Relaxed structures from a DFT study of Cp adsorbed on Co(0001)

They can include metastable forms and reference structures, such as a clean host or a free molecule. Learned potentials proposed many of the starting structures, and made any amorphous part.

A slab (C5Co64H5, net moment 102.8 μB), relaxed in rev-vdW-DF2 with the first 32 atoms held:
74
Lattice="9.913 0 0 -4.9565 8.5849 0 0 0 22.5" pbc="T T F"
Co 0 1.431 6
Co 2.478 1.431 6
Co 4.957 1.431 6
Co 7.435 1.431 6
Co -1.239 3.577 6
Co 1.239 3.577 6
Co 3.717 3.577 6
Co 6.196 3.577 6
Co -2.478 5.723 6
Co 0 5.723 6
Co 2.478 5.723 6
Co 4.957 5.723 6
Co -3.717 7.87 6
Co -1.239 7.87 6
Co 1.239 7.87 6
Co 3.717 7.87 6
Co 1.239 0.715 8.001
Co 3.717 0.715 8.001
Co 6.196 0.715 8.001
Co 8.674 0.715 8.001
Co 0 2.862 8.001
Co 2.478 2.862 8.001
Co 4.957 2.862 8.001
Co 7.435 2.862 8.001
Co -1.239 5.008 8.001
Co 1.239 5.008 8.001
Co 3.717 5.008 8.001
Co 6.196 5.008 8.001
Co -2.478 7.154 8.001
Co 0 7.154 8.001
Co 2.478 7.154 8.001
Co 4.957 7.154 8.001
Co 0.005 1.426 10.027
Co 2.484 1.429 10.035
Co 4.96 1.431 10.042
Co 7.435 1.43 10.03
Co -1.229 3.572 10.027
Co 1.246 3.576 10.028
Co 3.726 3.589 10.042
Co 6.201 3.591 10.043
Co -2.486 5.713 10.042
Co 0.003 5.724 10.03
Co 2.492 5.723 10.035
Co -3.721 7.857 10.041
Co -1.237 7.867 10.043
Co 1.244 7.867 10.047
Co 3.723 7.859 10.034
Co 4.963 5.72 10.072
Co 1.248 0.722 11.963
Co 3.719 0.715 11.98
Co 6.202 0.715 11.979
Co 8.673 0.739 11.956
Co 0.011 2.856 11.971
Co 2.479 2.852 11.963
Co 4.971 2.854 11.97
Co 7.457 2.851 11.962
Co -1.215 4.993 11.961
Co 1.222 4.997 11.957
Co 3.69 4.987 12.035
Co -2.464 7.144 11.974
Co 0.004 7.15 11.979
Co 2.473 7.157 11.992
Co 4.957 7.194 12.027
Co 6.238 4.986 12.088
C 3.912 6.331 13.924
C 4.074 4.886 14.018
C 5.225 6.956 14.011
C 5.516 4.615 14.062
C 6.215 5.873 14.052
H 2.998 6.841 14.255
H 5.931 3.695 14.476
H 3.341 4.241 14.508
H -2.692 6.01 14.455
H -4.523 7.92 14.496

A slab (C5Co64H5, net moment 102.8 μB), relaxed in rev-vdW-DF2 with the first 32 atoms held:
74
Lattice="9.913 0 0 -4.9565 8.5849 0 0 0 22.5" pbc="T T F"
Co 0 1.431 6
Co 2.478 1.431 6
Co 4.957 1.431 6
Co 7.435 1.431 6
Co -1.239 3.577 6
Co 1.239 3.577 6
Co 3.717 3.577 6
Co 6.196 3.577 6
Co -2.478 5.723 6
Co 0 5.723 6
Co 2.478 5.723 6
Co 4.957 5.723 6
Co -3.717 7.87 6
Co -1.239 7.87 6
Co 1.239 7.87 6
Co 3.717 7.87 6
Co 1.239 0.715 8.001
Co 3.717 0.715 8.001
Co 6.196 0.715 8.001
Co 8.674 0.715 8.001
Co 0 2.862 8.001
Co 2.478 2.862 8.001
Co 4.957 2.862 8.001
Co 7.435 2.862 8.001
Co -1.239 5.008 8.001
Co 1.239 5.008 8.001
Co 3.717 5.008 8.001
Co 6.196 5.008 8.001
Co -2.478 7.154 8.001
Co 0 7.154 8.001
Co 2.478 7.154 8.001
Co 4.957 7.154 8.001
Co 0.005 1.426 10.027
Co 2.484 1.428 10.035
Co 4.961 1.431 10.042
Co 7.436 1.429 10.03
Co -1.229 3.572 10.027
Co 1.246 3.575 10.027
Co 3.726 3.589 10.042
Co 6.201 3.591 10.042
Co -2.486 5.713 10.042
Co 0.003 5.724 10.03
Co 2.491 5.723 10.035
Co -3.722 7.857 10.041
Co -1.237 7.867 10.043
Co 1.245 7.867 10.047
Co 3.724 7.859 10.035
Co 4.963 5.72 10.072
Co 1.248 0.721 11.963
Co 3.72 0.715 11.98
Co 6.202 0.715 11.979
Co 8.674 0.738 11.956
Co 0.01 2.856 11.97
Co 2.478 2.852 11.963
Co 4.971 2.854 11.972
Co 7.458 2.85 11.962
Co -1.215 4.994 11.961
Co 1.221 4.997 11.957
Co 3.689 4.988 12.033
Co -2.463 7.145 11.973
Co 0.004 7.15 11.979
Co 2.473 7.157 11.992
Co 4.959 7.193 12.028
Co 6.238 4.985 12.089
C 3.909 6.328 13.923
C 4.061 4.881 14.017
C 5.228 6.944 14.012
C 5.502 4.601 14.06
C 6.21 5.854 14.055
H 2.999 6.844 14.255
H 5.91 3.677 14.472
H 3.325 4.241 14.505
H -2.698 5.983 14.46
H -4.515 7.906 14.499

A slab (C5Co64H5, net moment 102.8 μB), relaxed in rev-vdW-DF2 with the first 32 atoms held:
74
Lattice="9.913 0 0 -4.9565 8.5849 0 0 0 22.5" pbc="T T F"
Co 0 1.431 6
Co 2.478 1.431 6
Co 4.957 1.431 6
Co 7.435 1.431 6
Co -1.239 3.577 6
Co 1.239 3.577 6
Co 3.717 3.577 6
Co 6.196 3.577 6
Co -2.478 5.723 6
Co 0 5.723 6
Co 2.478 5.723 6
Co 4.957 5.723 6
Co -3.717 7.87 6
Co -1.239 7.87 6
Co 1.239 7.87 6
Co 3.717 7.87 6
Co 1.239 0.715 8.001
Co 3.717 0.715 8.001
Co 6.196 0.715 8.001
Co 8.674 0.715 8.001
Co 0 2.862 8.001
Co 2.478 2.862 8.001
Co 4.957 2.862 8.001
Co 7.435 2.862 8.001
Co -1.239 5.008 8.001
Co 1.239 5.008 8.001
Co 3.717 5.008 8.001
Co 6.196 5.008 8.001
Co -2.478 7.154 8.001
Co 0 7.154 8.001
Co 2.478 7.154 8.001
Co 4.957 7.154 8.001
Co -0.005 1.418 10.042
Co 2.48 1.428 10.042
Co 4.962 1.428 10.047
Co 7.441 1.42 10.035
Co -1.234 3.573 10.027
Co 1.244 3.574 10.034
Co 3.721 3.577 10.042
Co 6.196 3.575 10.03
Co -2.468 5.718 10.027
Co 0.007 5.722 10.027
Co 2.487 5.734 10.041
Co 4.961 5.736 10.042
Co -3.726 7.859 10.043
Co -1.237 7.87 10.03
Co 1.252 7.87 10.035
Co 3.724 7.866 10.072
Co 1.253 0.707 11.972
Co 3.721 0.711 11.979
Co 6.191 0.721 11.992
Co 8.676 0.752 12.033
Co 0.009 2.867 11.963
Co 2.48 2.861 11.98
Co 4.963 2.861 11.979
Co 7.436 2.885 11.956
Co -1.228 5.003 11.971
Co 1.239 4.997 11.963
Co 3.733 5 11.973
Co 6.22 4.995 11.961
Co -2.456 7.14 11.962
Co -0.018 7.144 11.957
Co 2.448 7.133 12.029
Co 4.997 7.13 12.089
C 2.682 8.496 13.924
C 8.972 0.491 14.017
C 2.796 7.045 14.013
C 4.227 6.727 14.055
C 4.97 7.96 14.06
H 6.741 0.449 14.255
H -0.744 1.449 14.502
H 4.61 5.788 14.459
H 2.042 6.425 14.503
H -3.938 8.06 14.472

A slab (C5Co64H5, net moment 102.9 μB), relaxed in rev-vdW-DF2 with the first 32 atoms held:
74
Lattice="9.913 0 0 -4.9565 8.5849 0 0 0 22.5" pbc="T T F"
Co 0 1.431 6
Co 2.478 1.431 6
Co 4.957 1.431 6
Co 7.435 1.431 6
Co -1.239 3.577 6
Co 1.239 3.577 6
Co 3.717 3.577 6
Co 6.196 3.577 6
Co -2.478 5.723 6
Co 0 5.723 6
Co 2.478 5.723 6
Co 4.957 5.723 6
Co -3.717 7.87 6
Co -1.239 7.87 6
Co 1.239 7.87 6
Co 3.717 7.87 6
Co 1.239 0.715 8.001
Co 3.717 0.715 8.001
Co 6.196 0.715 8.001
Co 8.674 0.715 8.001
Co 0 2.862 8.001
Co 2.478 2.862 8.001
Co 4.957 2.862 8.001
Co 7.435 2.862 8.001
Co -1.239 5.008 8.001
Co 1.239 5.008 8.001
Co 3.717 5.008 8.001
Co 6.196 5.008 8.001
Co -2.478 7.154 8.001
Co 0 7.154 8.001
Co 2.478 7.154 8.001
Co 4.957 7.154 8.001
Co 0.004 1.433 10.028
Co 2.497 1.421 10.039
Co 7.428 1.426 10.036
Co -1.239 3.578 10.036
Co 1.238 3.573 10.028
Co 3.722 3.575 10.037
Co 6.194 3.576 10.038
Co -2.477 5.726 10.038
Co 0.001 5.733 10.037
Co 2.484 5.723 10.036
Co 4.961 5.721 10.034
Co -3.713 7.867 10.037
Co 1.237 7.87 10.026
Co 3.721 7.865 10.036
Co 4.965 1.413 10.065
Co -1.219 7.873 10.067
Co 1.215 0.725 11.96
Co 6.233 0.717 12.03
Co 8.695 0.721 11.959
Co -0.005 2.865 11.981
Co 2.456 2.88 11.958
Co 4.945 2.864 11.982
Co 7.44 2.869 11.965
Co -1.243 5.001 11.966
Co 1.243 4.988 11.959
Co 3.722 5.01 11.972
Co 6.193 5.009 11.976
Co 0.014 7.124 12.035
Co 2.491 7.146 11.983
Co 4.958 7.149 11.972
Co -2.484 7.162 11.98
Co 3.665 0.75 12.079
C 0.989 8.002 13.921
C 5.829 0.87 13.999
C 4.395 1.188 14.026
C -0.347 7.421 14.002
C -1.304 8.537 14.032
H 1.88 7.469 14.274
H 4.011 2.123 14.438
H 6.574 1.492 14.499
H -0.545 6.471 14.502
H -2.306 8.439 14.454
